Relaxed structures: P63/mmc Be(0001) on P-4m2 Si3Ge(112) [diamond structure (110)]

20 cells of Be(0001) on 2 of Si3Ge(112), with [10-10] along [11-1]; the film is strained by −1.0% and −3.2% in the plane and +0.0% along its normal. The learned potential PET-MAD placed the film on the substrate, for up to three pairs of terminations. DFT then relaxed up to 6 Å on each side of the interface, with the rest of the substrate held and the rest of the film rigid, and the same atoms of each slab alone.

The interface (Be120Ge24H8Si72), relaxed in r2SCAN+rVV10:
224
Lattice="0 7.7543 0 -10.9406 0 0 0 0 48" pbc="T T F"
H -7.36 1.839 7.312
H -1.89 1.839 7.312
H -10.412 3.796 7.297
H -4.942 3.796 7.297
H -7.316 5.804 7.281
H -1.846 5.804 7.281
H -10.456 7.722 7.324
H -4.986 7.722 7.324
Si -8.218 1.865 8.538
Si -2.747 1.865 8.538
Si -9.533 3.798 8.505
Si -4.063 3.798 8.505
Ge -8.224 5.775 8.521
Ge -2.754 5.775 8.521
Si -9.588 7.719 8.54
Si -4.117 7.719 8.54
Si -6.826 1.853 10.425
Si -1.355 1.853 10.425
Ge -10.935 3.818 10.433
Ge -5.465 3.818 10.433
Si -6.844 5.774 10.46
Si -1.374 5.774 10.46
Si -5.474 7.686 10.453
Si -0.004 7.686 10.453
Ge -8.206 1.874 12.376
Ge -2.736 1.874 12.376
Si -9.575 3.836 12.4
Si -4.104 3.836 12.4
Si -8.204 5.747 12.381
Si -2.733 5.747 12.381
Si -9.567 7.663 12.357
Si -4.096 7.663 12.357
Si -6.838 1.885 14.333
Si -1.368 1.885 14.333
Si -5.47 3.805 14.313
Si 0 3.805 14.313
Si -6.838 5.724 14.294
Si -1.368 5.724 14.294
Ge -5.47 7.682 14.313
Ge 0 7.682 14.313
Si -9.573 3.794 16.233
Si -4.103 3.794 16.233
Si -8.205 1.875 16.252
Si -2.735 1.875 16.252
Ge -8.205 5.752 16.252
Ge -2.735 5.752 16.252
Si -9.573 7.71 16.271
Si -4.103 7.71 16.271
Si -6.838 1.865 18.171
Si -1.368 1.865 18.171
Ge -5.47 3.823 18.191
Ge 0 3.823 18.191
Si -6.838 5.781 18.21
Si -1.368 5.781 18.21
Si -5.47 7.7 18.191
Si 0 7.7 18.191
Ge -8.205 1.893 20.129
Ge -2.735 1.893 20.129
Si -9.573 3.851 20.148
Si -4.103 3.851 20.148
Si -8.205 5.77 20.129
Si -2.735 5.77 20.129
Si -9.573 7.69 20.11
Si -4.103 7.69 20.11
Si -6.838 5.76 22.048
Si -1.368 5.76 22.048
Si -6.838 1.922 22.087
Si -1.368 1.922 22.087
Si -5.47 3.841 22.068
Si 0 3.841 22.068
Ge -5.47 7.718 22.068
Ge 0 7.718 22.068
Si -8.205 1.911 24.006
Si -2.735 1.911 24.006
Si -9.573 3.831 23.987
Si -4.103 3.831 23.987
Ge -8.205 5.789 24.006
Ge -2.735 5.789 24.006
Si -9.573 7.746 24.025
Si -4.103 7.746 24.025
Si -6.837 1.886 25.924
Si -1.375 1.895 25.93
Ge -5.474 3.837 25.939
Ge -0.006 3.845 25.939
Si -5.483 7.718 25.929
Si -0.013 7.731 25.932
Si -6.831 5.793 25.958
Si -1.362 5.803 25.963
Si -8.226 5.783 27.849
Si -9.536 7.694 27.802
Si -4.077 7.698 27.807
Ge -8.223 1.923 27.865
Ge -2.768 1.901 27.872
Si -9.568 3.861 27.882
Si -4.102 3.877 27.887
Si -2.754 5.768 27.86
Ge -5.483 0.028 29.71
Ge 0.001 7.619 29.707
Si -1.375 1.833 29.797
Si -6.839 2.017 29.8
Si -0.02 3.763 29.763
Si -5.489 3.952 29.777
Si -1.414 5.665 29.782
Si -6.909 5.844 29.782
Be -8.919 0.898 31.716
Be -3.424 2.843 31.713
Be -8.921 4.777 31.704
Be -3.424 6.719 31.712
Be -6.75 0.904 31.828
Be -4.507 0.886 31.756
Be -2.345 0.926 31.779
Be -0.157 0.918 31.822
Be -7.841 2.819 31.767
Be -5.607 2.841 31.812
Be -10.009 2.858 31.771
Be -1.258 2.856 31.838
Be -6.741 4.775 31.818
Be -4.511 4.757 31.763
Be -2.344 4.797 31.781
Be -0.152 4.791 31.823
Be -10.004 6.73 31.773
Be -7.838 6.696 31.767
Be -5.606 6.712 31.815
Be -1.267 6.728 31.834
Be -9.999 0.227 33.591
Be -7.821 0.24 33.584
Be -5.627 0.245 33.587
Be -3.445 0.221 33.566
Be -1.258 0.237 33.585
Be -8.905 2.159 33.567
Be -6.727 2.186 33.599
Be -4.531 2.178 33.577
Be -2.354 2.166 33.597
Be -0.153 2.175 33.59
Be -9.995 4.103 33.593
Be -7.819 4.117 33.58
Be -5.626 4.121 33.595
Be -3.445 4.097 33.568
Be -1.256 4.113 33.591
Be -8.905 6.035 33.563
Be -2.355 6.042 33.599
Be -6.725 6.06 33.593
Be -4.531 6.055 33.575
Be -0.155 6.052 33.583
Be -8.909 0.902 35.369
Be -6.728 0.9 35.373
Be -4.532 0.902 35.373
Be -2.349 0.896 35.377
Be -0.161 0.898 35.375
Be -10.004 2.835 35.377
Be -7.822 2.841 35.376
Be -5.625 2.84 35.372
Be -3.443 2.841 35.37
Be -1.252 2.837 35.378
Be -8.909 4.779 35.367
Be -6.727 4.778 35.373
Be -4.53 4.78 35.375
Be -2.348 4.773 35.378
Be -0.16 4.776 35.374
Be -10.002 6.711 35.375
Be -7.821 6.719 35.375
Be -5.625 6.717 35.371
Be -3.443 6.718 35.368
Be -1.251 6.715 35.375
Be -10.005 0.238 37.169
Be -7.817 0.238 37.169
Be -5.629 0.238 37.169
Be -3.441 0.238 37.169
Be -1.252 0.238 37.169
Be -8.911 2.177 37.169
Be -6.723 2.177 37.169
Be -4.535 2.177 37.169
Be -2.347 2.177 37.169
Be -0.159 2.177 37.169
Be -10.005 4.115 37.169
Be -7.817 4.115 37.169
Be -5.629 4.115 37.169
Be -3.441 4.115 37.169
Be -1.252 4.115 37.169
Be -8.911 6.054 37.169
Be -6.723 6.054 37.169
Be -4.535 6.054 37.169
Be -2.347 6.054 37.169
Be -0.159 6.054 37.169
Be -8.912 0.904 38.955
Be -6.724 0.904 38.955
Be -4.536 0.904 38.955
Be -2.348 0.904 38.955
Be -0.16 0.904 38.955
Be -10.006 2.843 38.955
Be -7.818 2.843 38.955
Be -5.63 2.843 38.955
Be -3.442 2.843 38.955
Be -1.254 2.843 38.955
Be -8.912 4.782 38.955
Be -6.724 4.782 38.955
Be -4.536 4.782 38.955
Be -2.348 4.782 38.955
Be -0.16 4.782 38.955
Be -10.006 6.72 38.955
Be -7.818 6.72 38.955
Be -5.63 6.72 38.955
Be -3.442 6.72 38.955
Be -1.254 6.72 38.955
Be -10.004 0.238 40.791
Be -7.816 0.238 40.791
Be -5.628 0.238 40.791
Be -3.44 0.238 40.791
Be -1.252 0.238 40.791
Be -8.91 2.176 40.791
Be -6.722 2.176 40.791
Be -4.534 2.176 40.791
Be -2.346 2.176 40.791
Be -0.158 2.176 40.791
Be -10.004 4.115 40.791
Be -7.816 4.115 40.791
Be -5.628 4.115 40.791
Be -3.44 4.115 40.791
Be -1.252 4.115 40.791
Be -8.91 6.053 40.791
Be -6.722 6.053 40.791
Be -4.534 6.053 40.791
Be -2.346 6.053 40.791
Be -0.158 6.053 40.791

The strained slab of P63/mmc Be(0001) alone (Be120), relaxed in r2SCAN+rVV10:
120
Lattice="0 7.7543 0 -10.9406 0 0 0 0 22.4" pbc="T T F"
Be -8.914 0.887 6.616
Be -6.726 0.887 6.616
Be -4.538 0.887 6.616
Be -2.35 0.887 6.615
Be -0.162 0.887 6.616
Be -10.008 2.825 6.615
Be -7.82 2.825 6.616
Be -5.632 2.825 6.616
Be -3.444 2.825 6.616
Be -1.256 2.825 6.615
Be -8.914 4.764 6.616
Be -6.726 4.764 6.616
Be -4.538 4.764 6.616
Be -2.35 4.764 6.616
Be -0.162 4.764 6.615
Be -10.008 6.703 6.616
Be -7.82 6.703 6.616
Be -5.632 6.703 6.615
Be -3.444 6.703 6.615
Be -1.256 6.703 6.615
Be -10.008 0.232 8.474
Be -7.82 0.232 8.474
Be -5.632 0.232 8.474
Be -3.444 0.232 8.474
Be -1.256 0.232 8.474
Be -8.914 2.171 8.474
Be -6.726 2.171 8.474
Be -4.538 2.171 8.474
Be -2.35 2.171 8.474
Be -0.162 2.171 8.474
Be -10.008 4.11 8.474
Be -7.82 4.11 8.474
Be -5.632 4.11 8.474
Be -3.444 4.11 8.474
Be -1.256 4.11 8.474
Be -8.914 6.048 8.474
Be -6.726 6.048 8.474
Be -4.538 6.048 8.474
Be -2.35 6.048 8.474
Be -0.162 6.048 8.474
Be -8.915 0.884 10.285
Be -6.726 0.884 10.285
Be -4.538 0.884 10.285
Be -2.35 0.884 10.285
Be -0.162 0.884 10.285
Be -10.008 2.822 10.285
Be -7.82 2.822 10.285
Be -5.632 2.822 10.285
Be -3.444 2.822 10.285
Be -1.256 2.822 10.285
Be -8.915 4.761 10.285
Be -6.726 4.761 10.285
Be -4.538 4.761 10.285
Be -2.35 4.761 10.285
Be -0.162 4.761 10.285
Be -10.008 6.699 10.285
Be -7.82 6.699 10.285
Be -5.632 6.699 10.285
Be -3.444 6.699 10.285
Be -1.256 6.699 10.285
Be -10.009 0.228 12.088
Be -7.821 0.228 12.088
Be -5.633 0.228 12.088
Be -3.444 0.228 12.088
Be -1.256 0.228 12.088
Be -8.915 2.166 12.088
Be -6.727 2.166 12.088
Be -4.538 2.166 12.088
Be -2.35 2.166 12.088
Be -0.162 2.166 12.088
Be -10.009 4.105 12.088
Be -7.821 4.105 12.088
Be -5.633 4.105 12.088
Be -3.444 4.105 12.088
Be -1.256 4.105 12.088
Be -8.915 6.043 12.088
Be -6.727 6.043 12.088
Be -4.538 6.043 12.088
Be -2.35 6.043 12.088
Be -0.162 6.043 12.088
Be -8.916 0.894 13.875
Be -6.728 0.894 13.875
Be -4.54 0.894 13.875
Be -2.352 0.894 13.875
Be -0.164 0.894 13.875
Be -10.01 2.833 13.875
Be -7.822 2.833 13.875
Be -5.634 2.833 13.875
Be -3.446 2.833 13.875
Be -1.258 2.833 13.875
Be -8.916 4.771 13.875
Be -6.728 4.771 13.875
Be -4.54 4.771 13.875
Be -2.352 4.771 13.875
Be -0.164 4.771 13.875
Be -10.01 6.71 13.875
Be -7.822 6.71 13.875
Be -5.634 6.71 13.875
Be -3.446 6.71 13.875
Be -1.258 6.71 13.875
Be -10.008 0.227 15.711
Be -7.82 0.227 15.711
Be -5.632 0.227 15.711
Be -3.444 0.227 15.711
Be -1.256 0.227 15.711
Be -8.914 2.166 15.711
Be -6.726 2.166 15.711
Be -4.538 2.166 15.711
Be -2.35 2.166 15.711
Be -0.162 2.166 15.711
Be -10.008 4.104 15.711
Be -7.82 4.104 15.711
Be -5.632 4.104 15.711
Be -3.444 4.104 15.711
Be -1.256 4.104 15.711
Be -8.914 6.043 15.711
Be -6.726 6.043 15.711
Be -4.538 6.043 15.711
Be -2.35 6.043 15.711
Be -0.162 6.043 15.711
